Relaxed structures from a DFT study of interstitial H near the interface of amorphous HfO2 on amorphous InGaZn4O7

They can include metastable forms and reference structures, such as a clean host or a free molecule. Learned potentials proposed many of the starting structures, and made any amorphous part.

A periodic cell (Ga11HHf40In11O157Zn44, charge -1), relaxed in r2SCAN:
264
Lattice="11 0 0 0 11 0 0 0 26.5684" pbc="T T T"
O 4.386 8.594 0.148
O 10.942 7.093 0.548
O 2.941 6.461 0.672
In 1.442 2.49 0.844
O 6.773 8.946 0.904
O 9.709 9.474 0.858
Zn 0.148 10.758 1.049
Zn 7.337 7.082 1.101
O 6.166 5.527 1.311
Zn 5.893 1.768 1.421
O 1.274 4.456 1.472
Zn 2.852 8.346 1.458
O 1.855 9.943 1.484
O 5.158 10.954 1.52
In 7.985 10.491 1.578
O 10.841 1.548 2.025
Zn 4.423 6.006 1.973
Zn 3.315 0.041 2.155
Zn 10.155 7.908 2.167
O 7.79 1.423 2.305
O 2.605 1.838 2.475
Zn 5.534 9.115 2.489
O 5.388 3.221 2.569
O 8.888 4.111 2.673
Zn 6.912 4.349 2.694
Ga 9.286 2.347 2.773
O 8.414 7.243 2.77
O 4.232 7.789 2.883
Zn 1.464 5.173 3.206
O 3.445 5.407 3.605
O 0.106 6.505 3.639
O 7.034 9.943 3.567
Zn 0.971 1.829 3.723
In 3.721 3.2 3.725
O 10.246 9.173 3.889
O 3.966 10.589 4.017
In 9.029 5.707 4.115
Zn 5.776 0.224 4.368
O 1.705 3.523 4.422
O 9.947 1.874 4.511
Zn 8.203 8.701 4.461
O 7.077 4.878 4.615
Ga 3.602 7.03 4.615
O 2.18 8.354 4.559
Zn 10.128 10.934 4.714
Ga 0.393 7.958 4.75
O 5.016 2.053 5.016
O 1.235 0.282 5.11
Ga 2.72 10.028 5.176
Zn 6.354 3.354 5.462
O 8.271 7.2 5.655
O 5.044 7.375 5.706
Zn 1.04 4.696 5.892
O 10.039 4.968 5.852
Zn 9.549 3.074 6.101
Zn 6.523 6.141 6.103
O 8.881 10.377 6.089
O 2.379 6.1 6.234
O 6.004 10.839 6.367
O 0.083 7.946 6.556
Ga 1.137 1.342 6.664
Zn 4.644 1.283 6.742
O 7.757 2.415 6.705
Zn 5.358 8.98 6.737
Ga 7.686 0.498 6.933
O 0.453 3.01 6.896
O 5.33 4.502 6.85
O 3.29 9.481 6.881
In 9.454 6.593 7.321
O 2.82 1.111 7.378
Zn 10.206 9.581 7.373
Zn 3.703 5.316 7.474
Zn 1.972 7.679 7.542
O 0.011 0.352 7.743
O 7.609 5.543 7.935
O 6.343 8.334 8.327
In 6.548 3.655 8.391
O 5.193 2.01 8.459
Ga 2.666 10.464 8.47
O 7.719 0.277 8.745
Zn 0.663 3.93 8.674
O 10.695 5.607 8.713
O 9.393 8.414 8.739
O 3.453 6.923 8.82
O 1.399 9.14 8.788
O 2.62 4.165 8.856
Zn 3.303 2.368 9.205
Zn 4.64 8.345 9.436
Ga 0.228 0.944 9.49
Zn 5.74 0.584 9.616
In 6.758 6.439 9.619
O 4.201 10.245 9.576
O 2.046 0.78 9.825
O 10.764 2.652 9.791
In 7.682 9.349 9.787
O 5.313 4.926 9.996
O 7.295 3.128 10.323
In 10.939 8.979 10.322
In 3.276 5.534 10.44
Zn 8.242 1.365 10.475
Ga 10.3 5.943 10.46
O 10.106 10.935 10.517
O 6.065 8.001 10.836
O 8.438 6.039 10.869
O 4.092 2.1 11.018
O 0.571 7.149 11.033
O 6.873 10.994 11.077
Zn 5.576 3.394 11.353
O 8.935 8.796 11.455
In 3.368 10.989 11.521
Zn 10.899 2.711 11.74
Zn 8.5 4.136 11.656
O 10.495 4.622 11.722
O 1.627 9.805 11.897
O 9.057 2.116 12.119
O 2.316 4.59 12.068
O 3.721 6.925 12.05
Zn 2.075 7.967 12.171
Zn 9.342 10.523 12.305
Zn 2.781 2.665 12.407
Zn 8.313 7.298 12.515
Ga 5.185 7.957 12.562
O 4.741 9.749 12.595
O 1.041 1.826 12.972
Zn 6.428 10.819 12.978
Zn 0.579 5.457 13.098
O 5.115 4.042 13.15
H 8.316 0.189 13.367
O 3.72 0.949 13.446
O 6.554 7.016 13.393
O 8.179 4.176 13.63
Zn 3.47 5.125 13.625
Zn 1.085 10.846 13.664
O 6.523 1.714 13.765
Ga 8.297 2.299 13.825
O 1.428 7.103 13.776
O 9.564 6.647 13.867
O 10.333 9.882 13.866
Zn 6.47 5.09 13.974
Zn 10.771 8.076 14.326
O 2.939 3.21 14.403
O 6.976 9.546 14.395
Zn 4.113 10.25 14.585
Hf 4.798 2.241 14.683
O 10.944 4.294 14.659
O 4.497 8.157 14.716
O 2.224 9.718 14.889
Hf 1.116 2.687 14.982
O 9.369 1.627 15.177
Hf 8.71 10.353 15.228
Hf 9.259 5.253 15.333
Hf 2.583 7.708 15.439
O 3.083 5.741 15.45
Hf 6.472 7.841 15.525
O 0.996 0.842 15.576
O 7.24 5.903 15.633
O 4.778 0.671 16.007
O 5.099 3.763 16.043
O 8.475 8.352 16.022
O 0.636 7.977 16.165
O 8.196 3.786 16.288
O 7.543 0.465 16.485
O 10.188 10.055 16.573
O 1.84 3.286 16.817
Hf 1.263 10.261 16.829
O 5.32 6.519 17.044
O 5.872 9.056 17.046
Hf 3.388 4.618 17.122
O 9.799 6.051 17.135
Hf 8.735 2.048 17.196
O 2.878 8.742 17.219
Hf 6.59 4.705 17.381
Hf 10.009 8.078 17.382
Hf 5.858 0.035 17.646
O 1.909 0.658 18.074
O 10.267 3.518 18.068
Hf 4.44 7.89 18.214
O 10.141 1.037 18.306
O 7.231 2.818 18.323
O 2.952 6.186 18.34
Hf 0.906 2.282 18.516
O 4.878 4.228 18.513
O 0.245 9.386 18.631
O 7.67 5.794 18.764
O 8.702 8.633 18.892
O 7.494 0.245 18.974
O 4.724 9.856 18.965
O 5.083 1.456 19.208
O 2.311 3.753 19.249
Hf 9.565 5.094 19.175
O 0.322 6.829 19.397
Hf 9.363 10.569 19.542
O 5.621 7.381 19.844
Hf 4.182 3.189 20.092
Hf 1.852 5.634 20.102
Hf 7.199 1.949 20.282
Hf 7.647 7.644 20.285
Hf 1.039 8.711 20.335
O 8.636 3.604 20.369
O 0.621 1.957 20.525
O 2.38 10.263 20.545
O 2.76 7.546 20.62
Hf 4.341 10.929 20.552
O 10.932 4.634 20.742
O 8.969 1.079 20.834
O 8.982 6.376 20.938
O 10.872 10.299 21.045
O 5.898 3.366 21.114
O 3.32 1.622 21.192
O 3.593 4.98 21.202
O 8.348 9.476 21.277
O 6.161 0.473 21.414
Hf 9.994 2.701 21.559
Hf 4.679 7.342 21.674
Hf 1.57 0.659 21.827
O 4.694 9.408 21.899
O 10.95 7.961 22.068
O 6.7 7.951 22.16
O 1.406 5.913 22.32
Hf 10.226 5.854 22.457
O 7.87 2.499 22.68
O 5.746 5.846 22.656
Hf 6.581 10.006 22.709
Hf 9.868 9.834 22.83
O 10.831 1.112 22.942
O 1.752 3.252 22.977
Hf 6.549 4.027 22.966
O 1.654 9.699 23.013
O 10.305 3.898 23.199
Hf 2.978 4.67 23.153
O 8.28 5.45 23.438
O 3.559 7.235 23.371
Hf 1.532 7.692 23.456
O 4.632 3.449 23.634
O 8.27 10.849 23.559
O 2.337 0.976 23.788
O 8.823 8.233 23.78
Hf 7.1 7.038 24.089
O 5.718 0.56 24.226
Hf 0.546 2.438 24.472
O 10.961 6.689 24.48
O 6.039 8.852 24.508
Hf 7.758 1.477 24.649
O 10.776 9.636 24.722
Hf 4.05 1.855 24.848
Zn 9.14 4.108 24.89
O 2.469 5.636 24.885
O 7.178 3.548 24.974
Hf 1.83 10.403 25.005
O 9.543 2.062 25.107
O 5.587 6.087 25.263
O 2.141 8.382 25.285
Hf 3.902 7.138 25.484
O 2.394 2.872 25.599
Hf 9.842 8.067 25.631
O 10.985 4.074 25.739
O 3.657 10.994 25.758
O 8.181 6.965 25.907
O 0.803 0.849 26.053
Hf 5.553 10.155 26.055
O 7.275 0.364 26.316
Zn 5.898 4.371 26.262
O 5.103 2.572 26.372
Hf 1.082 5.62 26.401

A periodic cell (Ga11HHf40In11O157Zn44, net moment 1 μB), relaxed in r2SCAN:
264
Lattice="11 0 0 0 11 0 0 0 26.5684" pbc="T T T"
O 4.376 8.603 0.13
O 10.936 7.096 0.537
O 2.942 6.457 0.655
In 1.465 2.491 0.848
O 6.762 8.957 0.913
O 9.712 9.476 0.864
Zn 7.326 7.097 1.102
Zn 0.151 10.764 1.057
O 6.172 5.534 1.307
Zn 5.894 1.782 1.423
O 1.275 4.455 1.471
Zn 2.858 8.348 1.455
O 1.86 9.948 1.482
O 5.165 10.967 1.512
In 7.986 10.497 1.574
O 10.851 1.552 2.022
Zn 4.422 5.995 1.961
Zn 3.325 0.042 2.151
Zn 10.165 7.907 2.165
O 7.789 1.425 2.306
O 2.624 1.839 2.474
Zn 5.528 9.136 2.51
O 5.393 3.233 2.568
O 8.9 4.107 2.656
Zn 6.923 4.35 2.688
Ga 9.292 2.342 2.769
O 8.421 7.234 2.767
O 4.239 7.781 2.864
Zn 1.466 5.157 3.215
O 3.446 5.398 3.596
O 0.113 6.505 3.628
O 7.052 9.943 3.578
Zn 0.979 1.814 3.709
In 3.735 3.198 3.735
O 10.241 9.167 3.91
O 4.019 10.561 4.002
In 9.058 5.684 4.103
Zn 5.816 0.24 4.38
O 1.713 3.502 4.438
Zn 8.197 8.633 4.395
O 9.943 1.859 4.513
O 2.194 8.345 4.548
O 7.107 4.861 4.617
Ga 3.618 7.023 4.593
Ga 0.406 7.952 4.745
Zn 10.103 10.924 4.731
O 5.05 2.048 5.018
O 1.274 0.28 5.076
Ga 2.748 10.019 5.145
Zn 6.38 3.35 5.473
O 8.292 7.181 5.65
O 5.066 7.373 5.68
O 10.066 4.945 5.85
Zn 1.064 4.677 5.907
Zn 9.569 3.054 6.095
Zn 6.539 6.137 6.078
O 2.399 6.089 6.234
O 8.92 10.396 6.181
O 6.029 10.852 6.407
Ga 1.201 1.347 6.614
O 0.125 7.916 6.56
Zn 5.385 8.982 6.686
Zn 4.683 1.313 6.755
O 7.789 2.406 6.781
O 0.465 2.983 6.929
O 5.346 4.502 6.857
O 3.314 9.474 6.862
Ga 7.698 0.496 6.978
In 9.486 6.557 7.3
O 2.866 1.121 7.386
Zn 10.28 9.547 7.358
Zn 3.707 5.294 7.461
Zn 2.024 7.678 7.513
O 0.138 0.298 7.703
O 7.635 5.536 7.951
O 6.38 8.349 8.293
In 6.583 3.667 8.393
Ga 2.717 10.463 8.438
O 5.223 2.041 8.491
Zn 0.6 3.861 8.707
O 10.666 5.542 8.737
O 9.485 8.367 8.749
O 3.498 6.899 8.819
O 1.497 9.11 8.829
O 7.691 0.289 8.852
O 2.562 4.144 8.885
Zn 3.338 2.386 9.205
Ga 0.323 0.888 9.437
Zn 4.65 8.366 9.383
Zn 5.75 0.574 9.6
In 6.728 6.448 9.589
O 4.239 10.266 9.581
In 7.779 9.288 9.682
O 2.095 0.8 9.839
O 10.541 2.515 9.784
O 5.332 4.896 10.027
Zn 8.68 1.622 10.06
In 0.01 8.955 10.329
O 7.39 3.115 10.379
In 3.258 5.515 10.429
O 10.142 10.881 10.374
Ga 10.264 5.933 10.459
O 6.062 8.033 10.801
O 8.419 6.153 10.886
O 4.065 2.125 11.056
O 0.522 7.11 11.103
O 6.682 0.257 11.313
Zn 5.555 3.391 11.356
H 7.092 1.108 11.54
O 8.835 8.941 11.476
In 3.344 10.986 11.534
Zn 8.384 4.298 11.637
O 10.399 4.536 11.691
Zn 10.739 2.632 11.807
O 1.582 9.791 11.909
O 2.249 4.604 12.071
O 3.711 6.858 12.095
O 9.007 1.618 12.242
Zn 2.091 7.962 12.204
Zn 9.357 10.671 12.217
Zn 2.719 2.683 12.373
Zn 8.284 7.429 12.545
Ga 5.181 7.917 12.488
O 4.651 9.663 12.568
O 1.009 1.801 12.946
Zn 0.547 5.458 13.05
O 5.129 4.018 13.173
Zn 6.17 10.778 13.168
O 6.521 7.039 13.41
O 3.785 0.883 13.473
O 8.166 4.122 13.555
Zn 3.464 5.127 13.6
Zn 1.003 10.85 13.683
O 1.384 7.12 13.784
O 10.164 9.97 13.842
O 6.541 1.646 13.854
Ga 8.273 2.295 13.876
O 9.532 6.681 13.861
Zn 6.461 5.098 13.976
Zn 10.741 8.129 14.335
O 7.122 9.578 14.323
O 2.93 3.173 14.358
O 10.905 4.27 14.61
Hf 4.787 2.254 14.707
Zn 4.002 10.249 14.684
O 4.48 8.238 14.81
O 2.119 9.7 14.885
Hf 1.113 2.693 14.983
O 9.329 1.533 15.172
Hf 9.258 5.27 15.328
O 3.084 5.736 15.43
Hf 8.73 10.322 15.372
Hf 2.554 7.692 15.454
Hf 6.471 7.85 15.544
O 0.981 0.854 15.584
O 7.238 5.899 15.605
O 4.737 0.7 16.051
O 5.073 3.777 16.051
O 8.454 8.342 16.11
O 8.181 3.76 16.215
O 0.62 7.91 16.17
O 7.526 0.471 16.534
O 10.242 9.989 16.603
O 1.816 3.315 16.791
Hf 1.29 10.279 16.877
O 5.355 6.568 17.027
O 5.879 9.104 17.044
Hf 3.366 4.641 17.138
O 9.787 6.018 17.117
Hf 8.716 2.074 17.223
O 2.873 8.797 17.208
Hf 6.585 4.722 17.379
Hf 10.073 8.023 17.468
Hf 5.838 0.076 17.681
O 1.929 0.706 18.079
O 10.23 3.513 18.061
Hf 4.451 7.936 18.2
O 10.143 1.025 18.282
O 7.231 2.871 18.329
O 2.944 6.245 18.305
Hf 0.889 2.309 18.514
O 4.873 4.277 18.509
O 0.3 9.393 18.65
O 7.664 5.817 18.74
O 8.722 8.668 18.913
O 7.485 0.298 19.004
O 4.709 9.889 18.977
O 5.077 1.494 19.215
O 2.301 3.809 19.199
Hf 9.547 5.11 19.184
O 0.251 6.831 19.303
Hf 9.346 10.602 19.567
O 5.609 7.418 19.833
Hf 4.17 3.231 20.092
Hf 1.813 5.672 20.087
Hf 7.192 1.989 20.324
Hf 7.638 7.686 20.295
O 8.632 3.637 20.381
Hf 1.051 8.776 20.377
O 0.615 1.995 20.512
O 2.729 7.566 20.615
O 2.373 10.313 20.564
Hf 4.335 10.973 20.567
O 10.931 4.665 20.73
O 8.971 1.121 20.843
O 8.959 6.4 20.935
O 5.878 3.416 21.109
O 10.859 10.344 21.055
O 3.312 1.671 21.188
O 3.546 4.992 21.189
O 8.331 9.511 21.282
O 6.147 0.513 21.431
Hf 9.998 2.74 21.568
Hf 4.667 7.371 21.673
Hf 1.562 0.716 21.846
O 4.684 9.439 21.896
O 10.937 7.98 22.052
O 6.686 7.98 22.159
O 1.383 5.93 22.308
Hf 10.193 5.893 22.474
O 5.723 5.875 22.637
O 7.83 2.526 22.662
Hf 6.572 10.032 22.719
Hf 9.865 9.86 22.846
O 10.818 1.147 22.945
O 1.706 3.238 22.95
Hf 6.522 4.061 22.975
O 1.62 9.714 23.005
Hf 2.928 4.664 23.14
O 10.277 3.938 23.2
O 8.252 5.478 23.437
O 3.547 7.273 23.363
Hf 1.518 7.702 23.458
O 4.601 3.472 23.627
O 8.264 10.879 23.556
O 2.345 0.983 23.786
O 8.817 8.254 23.773
Hf 7.086 7.068 24.094
O 5.707 0.583 24.227
Hf 0.518 2.457 24.492
O 10.935 6.71 24.462
O 6.039 8.881 24.504
Hf 7.737 1.498 24.653
O 10.76 9.664 24.733
Hf 4.046 1.873 24.851
Zn 9.119 4.135 24.899
O 2.436 5.662 24.855
O 7.165 3.568 24.971
Hf 1.825 10.418 25.006
O 9.525 2.085 25.105
O 5.577 6.1 25.25
O 2.123 8.397 25.283
Hf 3.889 7.147 25.474
O 2.378 2.903 25.584
Hf 9.833 8.085 25.636
O 10.963 4.098 25.733
O 3.647 0.015 25.766
O 8.169 6.991 25.903
O 0.798 0.867 26.05
Hf 5.543 10.171 26.065
O 7.276 0.373 26.309
Zn 5.893 4.387 26.268
O 5.096 2.588 26.373
Hf 1.079 5.622 26.407

A periodic cell (Ga11HHf40In11O157Zn44, net moment 1 μB), relaxed in r2SCAN:
264
Lattice="11 0 0 0 11 0 0 0 26.5684" pbc="T T T"
O 4.379 8.602 0.145
O 10.937 7.094 0.529
O 2.947 6.463 0.671
O 9.723 9.482 0.846
In 1.481 2.483 0.853
O 6.771 8.964 0.913
Zn 7.334 7.105 1.109
Zn 0.173 10.757 1.064
O 6.183 5.537 1.303
Zn 5.909 1.784 1.419
O 1.288 4.449 1.48
Zn 2.878 8.349 1.485
O 1.867 9.94 1.532
O 5.171 10.973 1.509
In 8.002 10.505 1.567
O 10.871 1.552 2.019
Zn 4.441 6.004 1.972
Zn 3.338 0.047 2.164
Zn 10.182 7.919 2.156
O 7.815 1.439 2.285
O 2.645 1.847 2.479
Zn 5.55 9.151 2.524
O 5.415 3.231 2.57
O 8.914 4.121 2.66
Zn 6.939 4.357 2.684
Ga 9.314 2.355 2.759
O 8.437 7.259 2.765
O 4.277 7.784 2.889
Zn 1.499 5.168 3.217
O 3.479 5.409 3.614
O 0.141 6.518 3.603
O 7.077 9.967 3.573
Zn 1.002 1.835 3.712
In 3.759 3.204 3.742
O 10.282 9.182 3.885
O 4.048 10.565 4.001
In 9.067 5.712 4.096
Zn 5.835 0.256 4.387
O 1.739 3.517 4.441
Zn 8.232 8.676 4.412
O 9.978 1.88 4.5
O 7.104 4.903 4.602
Ga 3.661 7.032 4.624
O 2.238 8.356 4.571
Ga 0.446 7.963 4.714
Zn 10.161 10.944 4.698
O 5.064 2.058 5.031
O 1.315 0.303 5.088
Ga 2.785 10.037 5.158
Zn 6.393 3.38 5.464
O 8.308 7.211 5.653
O 5.091 7.405 5.745
O 10.091 4.975 5.832
Zn 1.088 4.689 5.909
Zn 9.598 3.086 6.079
Zn 6.56 6.147 6.089
O 8.951 10.415 6.125
O 2.437 6.089 6.235
O 6.069 10.864 6.405
O 0.152 7.914 6.525
Ga 1.226 1.378 6.625
O 7.801 2.471 6.7
Zn 5.426 9.014 6.749
Zn 4.718 1.329 6.778
Ga 7.752 0.571 6.901
O 0.477 3.007 6.928
O 5.364 4.5 6.871
O 3.353 9.528 6.881
In 9.508 6.562 7.29
Zn 10.33 9.56 7.29
O 2.888 1.172 7.416
Zn 3.718 5.266 7.485
Zn 2.027 7.658 7.491
O 0.184 0.289 7.698
O 7.628 5.584 7.951
In 6.605 3.692 8.417
Ga 2.669 10.497 8.445
O 5.259 2.038 8.521
O 6.389 8.433 8.494
O 7.772 0.413 8.734
Zn 0.629 3.872 8.733
O 10.659 5.548 8.745
O 9.553 8.378 8.689
O 3.475 6.88 8.833
O 1.531 9.07 8.805
O 2.598 4.149 8.884
Zn 3.323 2.365 9.205
Ga 0.213 0.916 9.438
Zn 4.525 8.378 9.367
Zn 5.75 0.524 9.59
In 6.74 6.542 9.591
In 8.013 9.493 9.604
O 4.187 10.266 9.601
O 2.018 0.765 9.846
O 10.634 2.578 9.815
O 5.342 4.992 10.057
In 0.077 8.923 10.302
O 10.093 10.792 10.336
O 7.319 3.165 10.44
Zn 8.184 1.414 10.469
In 3.249 5.512 10.459
Ga 10.233 5.921 10.467
O 8.376 6.158 10.891
O 4.048 2.114 11.043
O 5.783 7.995 10.999
H 6.123 8.911 11.048
O 6.869 10.852 11.047
O 0.539 7.068 11.084
Zn 5.518 3.406 11.354
O 8.877 8.83 11.458
In 3.307 10.985 11.53
Zn 8.347 4.316 11.668
O 10.343 4.551 11.725
Zn 10.71 2.626 11.77
O 1.57 9.757 11.918
O 2.213 4.564 12.06
O 3.628 6.813 12.214
Zn 2.009 7.919 12.244
Zn 9.381 10.568 12.217
O 9.032 1.543 12.284
Zn 2.681 2.651 12.379
Zn 8.242 7.41 12.582
O 4.67 9.744 12.644
Ga 4.977 7.914 12.847
Zn 6.361 10.766 12.948
O 0.954 1.804 12.964
Zn 0.53 5.412 13.06
O 5.098 4.003 13.182
O 3.637 0.949 13.457
O 6.495 7.01 13.459
O 8.134 4.079 13.582
Zn 3.421 5.111 13.607
Zn 1.003 10.845 13.695
O 6.494 1.592 13.762
O 1.315 7.079 13.826
Ga 8.231 2.244 13.863
O 9.474 6.651 13.904
O 10.172 9.941 13.864
Zn 6.436 5.067 14.006
O 7.152 9.557 14.273
O 2.896 3.207 14.387
Zn 10.683 8.094 14.357
O 10.89 4.249 14.629
Zn 4.005 10.294 14.634
Hf 4.757 2.245 14.658
O 4.466 8.179 14.745
O 2.14 9.681 14.882
Hf 1.089 2.67 14.976
O 9.285 1.501 15.177
Hf 9.243 5.227 15.354
O 3.07 5.736 15.449
Hf 8.714 10.316 15.366
Hf 2.506 7.677 15.476
O 0.955 0.826 15.586
O 7.233 5.863 15.639
Hf 6.502 7.818 15.574
O 4.717 0.688 16.009
O 5.059 3.749 16.041
O 8.431 8.33 16.135
O 8.161 3.724 16.237
O 0.598 7.915 16.188
O 7.482 0.454 16.517
O 10.212 9.975 16.618
O 1.783 3.29 16.802
Hf 1.268 10.268 16.878
O 5.361 6.577 17.028
O 5.825 9.105 17.004
Hf 3.342 4.603 17.125
O 9.779 6.006 17.132
Hf 8.682 2.036 17.242
O 2.859 8.776 17.209
Hf 6.568 4.696 17.392
Hf 10.057 8.011 17.495
Hf 5.804 0.072 17.66
O 1.913 0.689 18.078
O 10.207 3.495 18.071
Hf 4.434 7.916 18.207
O 10.134 1.011 18.284
O 7.209 2.863 18.348
O 2.933 6.22 18.293
Hf 0.871 2.296 18.515
O 4.849 4.262 18.502
O 7.648 5.795 18.748
O 0.279 9.389 18.66
O 8.696 8.661 18.917
O 7.484 0.309 18.977
O 4.711 9.871 18.975
O 5.053 1.48 19.202
O 2.286 3.793 19.203
Hf 9.529 5.09 19.191
O 0.249 6.838 19.31
Hf 9.335 10.591 19.57
O 5.604 7.407 19.835
Hf 4.155 3.221 20.093
Hf 1.81 5.663 20.08
Hf 7.181 1.978 20.33
Hf 7.626 7.677 20.308
O 8.62 3.627 20.391
Hf 1.044 8.763 20.38
O 0.606 1.987 20.517
O 2.365 10.305 20.549
O 2.735 7.561 20.591
Hf 4.324 10.961 20.56
O 10.923 4.659 20.73
O 8.961 1.11 20.844
O 8.954 6.393 20.936
O 5.865 3.404 21.109
O 10.852 10.338 21.057
O 3.303 1.66 21.188
O 3.539 4.988 21.184
O 8.32 9.505 21.281
O 6.138 0.501 21.422
Hf 9.99 2.729 21.573
Hf 4.657 7.369 21.674
Hf 1.555 0.702 21.841
O 4.671 9.434 21.899
O 10.928 7.98 22.056
O 6.674 7.979 22.165
O 1.379 5.936 22.304
Hf 10.192 5.885 22.473
O 5.716 5.869 22.631
O 7.822 2.517 22.661
Hf 6.555 10.032 22.728
Hf 9.849 9.856 22.843
O 10.817 1.144 22.947
O 1.71 3.256 22.967
Hf 6.519 4.059 22.973
O 1.641 9.708 22.992
Hf 2.934 4.68 23.144
O 10.272 3.932 23.201
O 8.246 5.476 23.435
O 3.534 7.252 23.36
Hf 1.506 7.702 23.465
O 4.6 3.473 23.628
O 8.254 10.878 23.554
O 2.344 0.987 23.778
O 8.803 8.258 23.777
Hf 7.079 7.063 24.098
O 5.703 0.577 24.223
Hf 0.522 2.457 24.494
O 10.925 6.705 24.457
O 6.022 8.874 24.508
Hf 7.736 1.499 24.654
O 10.772 9.645 24.71
Hf 4.046 1.873 24.85
Zn 9.119 4.135 24.902
O 2.433 5.661 24.871
O 7.165 3.569 24.968
Hf 1.829 10.419 24.991
O 9.525 2.083 25.104
O 5.569 6.097 25.248
O 2.132 8.402 25.282
Hf 3.884 7.151 25.483
O 2.381 2.896 25.59
Hf 9.829 8.082 25.633
O 10.963 4.095 25.737
O 3.644 0.012 25.763
O 8.167 6.985 25.903
O 0.803 0.855 26.046
Hf 5.542 10.17 26.072
O 7.274 0.374 26.306
Zn 5.894 4.388 26.269
O 5.1 2.587 26.369
Hf 1.082 5.614 26.421
